Relaxed crystal structures

Mo3Se4 (R-3), relaxed in r2SCAN:
{"group": "R-3", "cell": {"a": 9.735, "c": 11.356}, "sites": [["Mo", "18f", 0.836, 0.8509, 0.3994], ["Se", "18f", 0.9699, 0.6785, 0.4165], ["Se", "6c", 0, 0, 0.2206]]}

Mo3Se4 (R-3), relaxed in PBEsol:
{"group": "R-3", "cell": {"a": 9.461, "c": 11.197}, "sites": [["Mo", "18f", 0.8284, 0.8474, 0.3945], ["Se", "18f", 0.963, 0.6709, 0.4189], ["Se", "6c", 0, 0, 0.2152]]}

KMo2Se4 (Pmm2), relaxed in r2SCAN:
{"group": "Pmm2", "cell": {"a": 6.838, "b": 8.425, "c": 5.921}, "sites": [["K", "1b", 0, 0.5, 0], ["K", "1d", 0.5, 0.5, 0.63], ["Mo", "1a", 0, 0, -0.0075], ["Mo", "1c", 0.5, 0, -0.0304], ["Mo", "2e", 0.2732, 0, 0.4458], ["Se", "2g", 0, 0.1909, 0.3196], ["Se", "2h", 0.5, 0.2064, 0.2793], ["Se", "4i", 0.2458, 0.1855, 0.7943]]}

K2Mo3Se7 (P321), relaxed in r2SCAN:
{"group": "P321", "cell": {"a": 5.717, "c": 11.118}, "sites": [["K", "2d", "1/3", "2/3", 0.4191], ["Mo", "3e", 0.3332, 0, 0], ["Se", "6g", 0.6673, 0.0005, 0.1496], ["Se", "1b", 0, 0, 0.5]]}

Ni2Mo5Se13 (P-6m2), relaxed in r2SCAN:
{"group": "P-6m2", "cell": {"a": 3.358, "c": 42.944}, "sites": [["Ni", "2g", 0, 0, 0.0349], ["Mo", "2h", "1/3", "2/3", 0.1841], ["Mo", "2g", 0, 0, 0.342], ["Mo", "1d", "1/3", "2/3", 0.5], ["Se", "1e", "2/3", "1/3", 0], ["Se", "2h", "1/3", "2/3", 0.0657], ["Se", "2g", 0, 0, 0.1459], ["Se", "2g", 0, 0, 0.2223], ["Se", "2h", "1/3", "2/3", 0.3038], ["Se", "2h", "1/3", "2/3", 0.3802], ["Se", "2g", 0, 0, 0.4618]]}

Rb2Mo3Se7 (P321), relaxed in r2SCAN:
{"group": "P321", "cell": {"a": 5.731, "c": 11.882}, "sites": [["Rb", "2d", "1/3", "2/3", 0.4057], ["Mo", "1a", 0, 0, 0], ["Mo", "2d", "1/3", "2/3", 0.0001], ["Se", "6g", 0.333, 0.001, 0.1397], ["Se", "1b", 0, 0, 0.5]]}
